Relaxed crystal structures

Rh4Zn3Ge (P4/mmm), relaxed in r2SCAN:
{"group": "P4/mmm", "cell": {"a": 4.223, "c": 5.974}, "sites": [["Rh", "4i", 0, 0.5, 0.256], ["Zn", "1a", 0, 0, 0], ["Zn", "1b", 0, 0, 0.5], ["Zn", "1c", 0.5, 0.5, 0], ["Ge", "1d", 0.5, 0.5, 0.5]]}

Li4Zn3In (P-4m2), relaxed in r2SCAN:
{"group": "P-4m2", "cell": {"a": 4.414, "c": 6.326}, "sites": [["Li", "1a", 0, 0, 0], ["Li", "1c", 0.5, 0.5, 0.5], ["Li", "2g", 0, 0.5, 0.23], ["Zn", "1b", 0.5, 0.5, 0], ["Zn", "2g", 0, 0.5, 0.7689], ["In", "1d", 0, 0, 0.5]]}

Ho4PdZn3 (P4/mmm), relaxed in r2SCAN:
{"group": "P4/mmm", "cell": {"a": 3.522, "c": 13.902}, "sites": [["Ho", "2g", 0, 0, 0.1209], ["Ho", "2g", 0, 0, 0.3744], ["Pd", "1c", 0.5, 0.5, 0], ["Zn", "1d", 0.5, 0.5, 0.5], ["Zn", "2h", 0.5, 0.5, 0.2498]]}

CeRh4Zn3 (R-3m), relaxed in r2SCAN:
{"group": "R-3m", "cell": {"a": 4.394, "c": 21.6}, "sites": [["Ce", "3a", 0, 0, 0], ["Rh", "6c", 0, 0, 0.1255], ["Rh", "6c", 0, 0, 0.3822], ["Zn", "3b", 0, 0, 0.5], ["Zn", "6c", 0, 0, 0.2443]]}

ThRh4Zn3 (R-3m), relaxed in r2SCAN:
{"group": "R-3m", "cell": {"a": 4.315, "c": 23.293}, "sites": [["Th", "3a", 0, 0, 0], ["Rh", "6c", 0, 0, 0.1266], ["Rh", "6c", 0, 0, 0.3918], ["Zn", "3b", 0, 0, 0.5], ["Zn", "6c", 0, 0, 0.2379]]}

Sc4PtZn3 (Pmmm), relaxed in r2SCAN:
{"group": "Pmmm", "cell": {"a": 3.339, "b": 4.669, "c": 9.336}, "sites": [["Sc", "1a", 0, 0, 0], ["Sc", "1c", 0, 0, 0.5], ["Sc", "2r", 0, 0.5, 0.2429], ["Pt", "1f", 0.5, 0.5, 0], ["Zn", "1h", 0.5, 0.5, 0.5], ["Zn", "2s", 0.5, 0, 0.2544]]}

Tb4PtZn3 (P4/mmm), relaxed in r2SCAN:
{"group": "P4/mmm", "cell": {"a": 3.562, "c": 13.983}, "sites": [["Tb", "2g", 0, 0, 0.1187], ["Tb", "2g", 0, 0, 0.3737], ["Pt", "1c", 0.5, 0.5, 0], ["Zn", "1d", 0.5, 0.5, 0.5], ["Zn", "2h", 0.5, 0.5, 0.2506]]}

Nd4Zn3Ga (R-3m), relaxed in r2SCAN:
{"group": "R-3m", "cell": {"a": 5.198, "c": 25.535}, "sites": [["Nd", "6c", 0, 0, 0.1247], ["Nd", "6c", 0, 0, 0.3747], ["Zn", "3a", 0, 0, 0], ["Zn", "6c", 0, 0, 0.2515], ["Ga", "3b", 0, 0, 0.5]]}

Ba4PtZn3 (Pmm2), relaxed in r2SCAN:
{"group": "Pmm2", "cell": {"a": 4.679, "b": 4.786, "c": 12.159}, "sites": [["Ba", "1a", 0, 0, 0], ["Ba", "1b", 0, 0.5, 0.4703], ["Ba", "1c", 0.5, 0, 0.7007], ["Ba", "1d", 0.5, 0.5, 0.2013], ["Pt", "1a", 0, 0, 0.29], ["Zn", "1b", 0, 0.5, 0.7989], ["Zn", "1c", 0.5, 0, 0.3877], ["Zn", "1d", 0.5, 0.5, 0.8989]]}
